Relaxed surfaces of TlAcTe2 (R-3m)

Miller indices refer to the conventional cell with roughly a = 4.8 Å, c = 24.2 Å. A slab's termination, or an adsorbate's site, needn't be the most stable one. Unless it was free, the lattice is the bulk crystal's, which may come from another functional.

A (10-14) slab (5 Ac, 10 Te and 5 Tl atoms), relaxed in r2SCAN+rVV10:
20
Lattice="4.7816 0 0 0 9.7391 0 0 0 29.6013" pbc="T T F"
Te 0 5.273 7.939
Te 0 0.075 8.031
Tl 2.391 2.764 8.054
Ac 2.391 7.494 8.147
Ac 0 0.238 11.341
Tl 0 5.105 11.322
Te 2.391 2.547 11.44
Te 2.391 7.629 11.359
Te 0 0.211 14.672
Ac 2.391 2.522 14.801
Tl 2.391 7.391 14.801
Te 0 4.833 14.929
Te 2.391 2.497 18.162
Te 2.391 7.154 18.243
Ac 0 4.806 18.26
Tl 0 9.678 18.28
Tl 2.391 2.28 21.548
Ac 2.391 7.289 21.454
Te 0 4.968 21.57
Te 0 9.51 21.662

A (0001) slab (4 Ac, 8 Te and 4 Tl atoms), relaxed in r2SCAN+rVV10:
16
Lattice="4.7816 0 0 0 8.2819 0 0 0 31.8456" pbc="T T F"
Tl 0 0.108 8.248
Te 2.391 6.958 10.005
Te 0 2.715 10.085
Ac 0 5.504 11.863
Ac 2.391 1.394 11.951
Te 2.391 4.195 13.76
Te 0 8.226 13.792
Tl 0 2.758 15.939
Tl 2.391 6.904 15.907
Te 2.391 1.436 18.054
Te 0 5.467 18.085
Ac 0 8.268 19.894
Ac 2.391 4.158 19.982
Te 0 2.704 21.841
Te 2.391 6.947 21.761
Tl 2.391 1.273 23.598

A (10-17) slab (12 Ac, 24 Te and 12 Tl atoms), relaxed in r2SCAN+rVV10:
48
Lattice="9.5631 0 0 -2.3908 12.5588 0 0 0 31.6719" pbc="T T F"
Tl 7.167 12.218 8.114
Te -0.06 10.037 8.67
Te 4.841 10.029 8.672
Ac 2.385 7.878 9.373
Ac 7.178 7.816 9.464
Te 0.04 5.65 9.791
Te 4.741 5.661 9.797
Tl 2.429 3.344 10.621
Tl 7.124 3.317 10.615
Te -0.006 0.779 11.263
Te 4.785 0.803 11.341
Ac 0.019 11.122 11.816
Ac 4.761 11.113 11.818
Te 2.387 8.829 12.435
Te 7.176 8.855 12.499
Tl 0.009 6.38 13.115
Tl 4.773 6.387 13.126
Te 7.172 3.929 13.925
Te 2.392 3.936 13.963
Ac -0.002 1.668 14.506
Ac 4.784 1.66 14.523
Te -0.012 11.977 15.036
Te 4.794 11.974 15.039
Tl 2.387 9.546 15.827
Tl 7.176 9.569 15.845
Te 0.012 7.138 16.636
Te 4.769 7.142 16.633
Ac 7.17 4.897 17.148
Ac 2.393 4.888 17.166
Te -0.001 2.62 17.708
Te 4.782 2.628 17.747
Tl 7.181 0.17 18.546
Tl 2.382 0.177 18.556
Te 2.387 10.26 19.173
Te 7.177 10.286 19.237
Ac -0.019 7.993 19.856
Ac 4.802 8.002 19.854
Te 7.168 5.753 20.331
Te 2.396 5.778 20.409
Tl -0.038 3.213 21.051
Tl 4.83 3.239 21.057
Te 2.351 0.906 21.881
Te 7.212 0.895 21.875
Ac 2.385 11.3 22.208
Ac 7.178 11.238 22.299
Te 0.06 9.078 23.002
Te 4.722 9.086 23
Tl 2.396 6.897 23.558

A (10-11) slab (8 Ac, 16 Te and 8 Tl atoms), relaxed in r2SCAN+rVV10:
32
Lattice="8.4845 0 0 2.6947 9.1756 0 0 0 32.124" pbc="T T F"
Tl 3.064 9.102 8.093
Te 2.966 1.564 8.927
Te 4.313 6.278 8.918
Ac 5.406 3.422 10.026
Ac 6.846 7.941 10.063
Te 6.901 0.52 10.895
Te 8.192 5.017 10.922
Tl 1.37 2.112 11.873
Tl 2.701 6.671 11.865
Te 4.265 3.732 13.008
Te 5.628 8.318 13.015
Ac 5.648 0.837 14.012
Ac 6.996 5.419 14.007
Te 8.258 2.554 15.112
Te 9.607 7.15 15.095
Tl 2.689 4.199 16.067
Tl 4.048 8.773 16.057
Te 4.268 1.242 17.012
Te 5.614 5.822 17.029
Ac 6.879 2.959 18.112
Ac 8.226 7.553 18.117
Te 8.262 0.064 19.116
Te 9.593 4.654 19.109
Tl 2.672 1.685 20.251
Tl 4.035 6.301 20.259
Te 5.625 3.276 21.229
Te 7.029 7.955 21.202
Ac 7.121 0.375 22.098
Ac 8.375 5.031 22.061
Te 1.076 2.233 23.197
Te 2.424 6.694 23.206
Tl 3.672 3.87 24.031

A (20-25) slab (14 Ac, 28 Te and 14 Tl atoms), relaxed in r2SCAN+rVV10:
56
Lattice="9.5631 0 0 -2.3908 17.4669 0 0 0 29.114" pbc="T T F"
Tl -0.003 0.419 8.014
Te 2.33 2.565 8.332
Te 7.234 2.567 8.333
Ac 4.781 4.615 9.011
Ac 0.002 4.725 9.022
Te 2.442 6.971 9.391
Te 7.121 6.969 9.386
Tl 4.788 9.544 9.898
Tl -0.005 9.566 9.894
Te 2.384 12.074 10.211
Te 7.179 12.094 10.21
Ac 0.015 14.206 10.877
Ac 4.768 14.197 10.875
Te 7.168 16.528 11.21
Te 2.395 16.497 11.275
Tl 2.41 1.619 11.555
Tl 7.154 1.62 11.557
Te 0.001 4.123 12.185
Te 4.781 4.106 12.185
Ac 2.395 6.405 12.649
Ac 7.168 6.406 12.646
Te 0 8.667 13.154
Te 4.781 8.672 13.166
Tl 2.389 11.222 13.481
Tl 7.175 11.227 13.469
Te 4.794 13.691 14.05
Te -0.012 13.694 14.052
Ac 2.392 15.95 14.553
Ac 7.171 15.977 14.561
Te 2.402 0.766 15.062
Te 7.16 0.769 15.064
Tl 0.002 3.238 15.633
Tl 4.779 3.233 15.645
Te 7.173 5.788 15.948
Te 2.391 5.793 15.96
Ac -0.004 8.055 16.465
Ac 4.785 8.055 16.468
Te 2.39 10.337 16.929
Te 7.173 10.354 16.929
Tl -0.019 12.841 17.559
Tl 4.8 12.84 17.557
Te 7.168 15.43 17.839
Te 2.395 15.399 17.904
Ac 2.376 0.254 18.237
Ac 7.186 0.264 18.239
Te 0.006 2.386 18.903
Te 4.775 2.366 18.904
Tl 2.395 4.894 19.22
Tl 7.166 4.917 19.216
Te -0.051 7.489 19.723
Te 4.833 7.491 19.728
Ac 2.389 9.735 20.092
Ac 7.173 9.846 20.103
Te 0.06 11.895 20.782
Te 4.72 11.893 20.781
Tl 2.394 14.041 21.1

A (01-12) slab (4 Ac, 8 Te and 4 Tl atoms), relaxed in r2SCAN+rVV10:
16
Lattice="4.7816 0 0 0 8.4845 0 0 0 31.3727" pbc="T T F"
Te 0 0.452 8.012
Tl 0 6.261 9.612
Ac 2.391 1.513 9.86
Te 2.391 7.328 11.736
Te 0 2.897 11.805
Ac 0 0.203 13.715
Tl 2.391 4.355 13.736
Te 2.391 1.48 15.611
Te 0 6.057 15.761
Tl 0 3.182 17.637
Ac 2.391 7.334 17.657
Te 0 0.209 19.637
Te 2.391 4.64 19.568
Ac 0 6.025 21.512
Tl 2.391 1.277 21.76
Te 2.391 7.086 23.36

A (12-38) slab (8 Ac, 16 Te and 8 Tl atoms), relaxed in r2SCAN+rVV10:
32
Lattice="9.7391 0 0 -4.6952 11.7473 0 0 0 28.1689" pbc="T T F"
Te 5.512 5.944 7.981
Tl 3.087 4.14 9.182
Te 2.92 9.872 9.375
Ac 7.518 4.014 9.511
Ac 5.095 7.851 10.539
Te 0.155 2.104 10.579
Te 5.216 2.149 10.695
Tl 0.635 8.169 10.667
Ac 7.647 0.091 11.915
Te -2.272 5.941 12.029
Te 2.861 6.008 12.004
Tl 2.598 0.324 12.058
Tl 0.209 3.956 13.317
Te 5.264 9.856 13.303
Te 0.59 9.97 13.427
Ac 5.189 4.002 13.452
Te 7.499 2.021 14.742
Ac 2.9 7.989 14.717
Te 2.825 2.135 14.866
Tl -1.859 8.035 14.852
Te 0.622 6.051 16.14
Tl -4.248 11.667 16.111
Te 5.228 5.984 16.165
Ac 5.138 0.153 16.254
Tl 7.454 3.822 17.502
Te 2.873 9.842 17.474
Ac 2.994 4.141 17.63
Te -1.806 9.888 17.59
Ac 0.571 7.977 18.658
Te 5.169 2.119 18.794
Tl 5.002 7.851 18.987
Te 2.577 6.047 20.188

A (31-45) slab (20 Ac, 40 Te and 20 Tl atoms), relaxed in r2SCAN+rVV10:
80
Lattice="16.9689 0 0 4.0421 16.7596 0 0 0 26.9714" pbc="T T F"
Tl 4.385 16.539 8.04
Te 14.24 13.471 8.067
Te 5.739 13.628 8.136
Ac 7.016 10.686 8.721
Ac 15.571 10.658 8.733
Te 16.744 7.635 8.812
Te 8.198 7.711 8.777
Tl 9.971 4.496 9.171
Tl 1.403 4.63 9.167
Te 2.91 1.294 9.264
Te 11.436 1.391 9.279
Ac 16.527 15.106 9.638
Ac 8.212 15.076 9.71
Te 9.603 12.033 9.93
Te 18.099 12.101 9.989
Tl 10.971 8.8 10.098
Tl 2.499 8.814 10.16
Te 4.186 5.732 10.386
Te 12.687 5.746 10.393
Ac 5.402 2.748 10.84
Ac 13.9 2.768 10.818
Te 10.911 16.529 10.942
Te 19.394 16.48 10.863
Tl 12.644 13.384 10.976
Tl 4.124 13.378 11.145
Te 5.605 10.284 11.53
Te 14.101 10.279 11.533
Ac 15.338 7.15 11.715
Ac 6.845 7.153 11.691
Te 8.177 4.128 12.064
Te 16.714 4.136 12.068
Tl 9.864 1.078 12.202
Tl 1.363 1.045 12.286
Te 6.95 14.701 12.648
Te 15.414 14.712 12.64
Ac 8.256 11.648 12.99
Ac 16.734 11.668 13.006
Te 9.604 8.58 13.146
Te 18.067 8.604 13.171
Tl 2.693 5.503 13.492
Tl 11.181 5.475 13.48
Te 4.27 2.398 13.826
Te 12.776 2.374 13.8
Ac 9.66 16.09 13.982
Ac 18.151 16.069 13.966
Te 10.966 13.037 14.323
Te 19.471 13.025 14.332
Tl 12.511 9.933 14.685
Tl 4.01 9.9 14.769
Te 14.129 6.842 14.903
Te 5.697 6.85 14.907
Ac 7.029 3.825 15.28
Ac 15.505 3.828 15.256
Te 8.269 0.694 15.442
Te 16.742 0.699 15.438
Tl 13.792 14.359 15.827
Te 7.005 11.208 16.029
Tl 5.272 14.353 15.995
Ac 8.472 8.23 16.131
Te 15.491 11.258 16.109
Ac 16.943 8.21 16.153
Te 9.688 5.246 16.585
Te 18.156 5.232 16.578
Tl 11.375 2.164 16.812
Tl 2.903 2.178 16.874
Te 16.786 15.636 16.983
Te 8.313 15.705 17.041
Ac 18.358 12.632 17.334
Ac 9.704 12.662 17.262
Te 2.438 9.587 17.692
Te 10.964 9.684 17.707
Tl 12.471 6.348 17.804
Tl 3.903 6.482 17.801
Ac 15.272 0.32 18.238
Te 5.676 3.267 18.194
Te 14.098 3.343 18.16
Ac 6.858 0.292 18.251
Te 12.177 14.109 18.835
Tl 13.531 11.198 18.931
Te 3.676 14.267 18.904

A (1 0 -1 10) slab (7 Ac, 14 Te and 7 Tl atoms), relaxed in r2SCAN+rVV10:
28
Lattice="4.7816 0 0 0 15.9654 0 0 0 30.1275" pbc="T T F"
Te 0 2.793 7.942
Ac 2.391 0.834 8.984
Tl 0 8.785 9.151
Te 0 14.647 9.81
Te 2.391 6.703 9.978
Ac 0 4.442 10.731
Tl 2.391 12.56 10.882
Te 2.391 2.376 11.832
Te 0 10.062 12.123
Tl 0 0.054 12.877
Ac 2.391 7.927 13.087
Te 0 5.775 13.83
Te 2.391 13.666 14.06
Tl 2.391 3.58 15.064
Ac 0 11.563 15.064
Te 2.391 9.46 16.068
Te 0 1.386 16.297
Ac 2.391 15.199 17.04
Tl 0 7.106 17.251
Te 0 13.063 18.004
Te 2.391 4.784 18.296
Tl 2.391 10.566 19.246
Ac 0 2.719 19.396
Te 2.391 0.457 20.15
Te 0 8.479 20.317
Tl 0 14.34 20.976
Ac 2.391 6.326 21.144
Te 0 4.367 22.185

A (2 1 -3 10) slab (8 Ac, 16 Te and 8 Tl atoms), relaxed in r2SCAN+rVV10:
32
Lattice="9.7391 0 0 -2.3476 12.4311 0 0 0 26.1463" pbc="T T F"
Te 4.547 1.084 7.982
Tl 6.967 3.124 8.602
Ac 2.504 3.318 8.882
Te 0.239 5.61 8.862
Te 4.789 5.493 9.317
Tl 7.552 7.791 9.779
Ac 2.379 7.771 9.974
Te 4.785 10.032 10.431
Te 0.17 10.05 10.535
Tl 7.349 12.226 11.005
Ac 2.47 12.365 11.006
Te 7.16 2.22 11.819
Te 2.514 2.272 11.918
Tl -0.099 4.592 12.342
Ac 4.914 4.55 12.524
Te 2.541 6.864 13.082
Te 7.198 6.93 13.064
Ac 4.825 9.244 13.622
Tl 0.099 9.202 13.805
Te 7.225 11.523 14.228
Te 2.579 11.574 14.328
Ac 7.269 1.429 15.14
Tl 2.39 1.568 15.141
Te -0.17 3.745 15.612
Te 4.954 3.762 15.715
Ac 7.36 6.023 16.172
Tl 2.187 6.003 16.367
Te 4.95 8.301 16.83
Te -0.239 8.184 17.285
Ac 7.235 10.476 17.265
Tl 2.772 10.67 17.544
Te 7.54 0.279 18.164

A (21-34) slab (7 Ac, 14 Te and 7 Tl atoms), relaxed in r2SCAN+rVV10:
28
Lattice="8.4845 0 0 2.6947 12.3605 0 0 0 24.9579" pbc="T T F"
Te 3.005 8.548 7.885
Te 5.501 2.614 7.985
Tl 9.953 11.754 8.086
Ac 4.31 5.607 8.191
Te 1.488 0.515 9.413
Tl 8.26 3.591 9.392
Te 6.914 6.871 9.495
Ac 5.407 9.884 9.606
Ac 4.144 1.815 10.841
Tl 9.923 8.07 10.822
Te 8.21 11.141 10.945
Te 2.908 4.943 10.964
Te 6.901 3.107 12.404
Tl 0 0 12.479
Ac 5.59 6.18 12.479
Te 4.278 9.254 12.554
Te 2.969 1.22 14.013
Te 8.271 7.418 13.994
Tl 1.256 4.29 14.136
Ac 7.036 10.546 14.117
Ac 5.772 2.477 15.352
Te 4.265 5.49 15.463
Te 9.691 11.845 15.545
Tl 2.919 8.77 15.566
Ac 6.869 6.754 16.767
Tl 1.226 0.607 16.872
Te 5.678 9.746 16.972
Te 8.174 3.812 17.073

A (11-26) slab (7 Ac, 14 Te and 7 Tl atoms), relaxed in r2SCAN+rVV10:
28
Lattice="8.2819 0 0 2.7606 9.3396 0 0 0 30.0345" pbc="T T F"
Te 5.701 6.432 7.938
Tl 6.827 3.575 8.939
Ac 8.31 7.806 9.082
Te 8.181 0.169 9.865
Te 9.599 5.033 9.97
Ac 4.148 6.713 10.78
Tl 2.548 1.962 10.954
Te 6.892 8.296 11.912
Te 5.522 3.866 12.002
Tl 6.916 0.719 12.908
Ac 8.283 5.452 13.009
Te 2.792 7.019 13.87
Te 1.393 2.599 14.009
Ac 4.141 4.217 15.017
Tl 5.521 8.887 15.017
Te 6.889 5.836 16.025
Te 5.49 1.416 16.164
Ac 8.281 2.983 17.026
Tl 9.648 7.716 17.126
Te 2.759 4.569 18.033
Te 1.39 0.139 18.123
Tl 5.734 6.473 19.081
Ac 4.133 1.722 19.254
Te 6.964 3.401 20.065
Te 8.383 8.266 20.17
Ac 8.254 0.629 20.953
Tl 1.455 4.859 21.096
Te 2.581 2.003 22.096
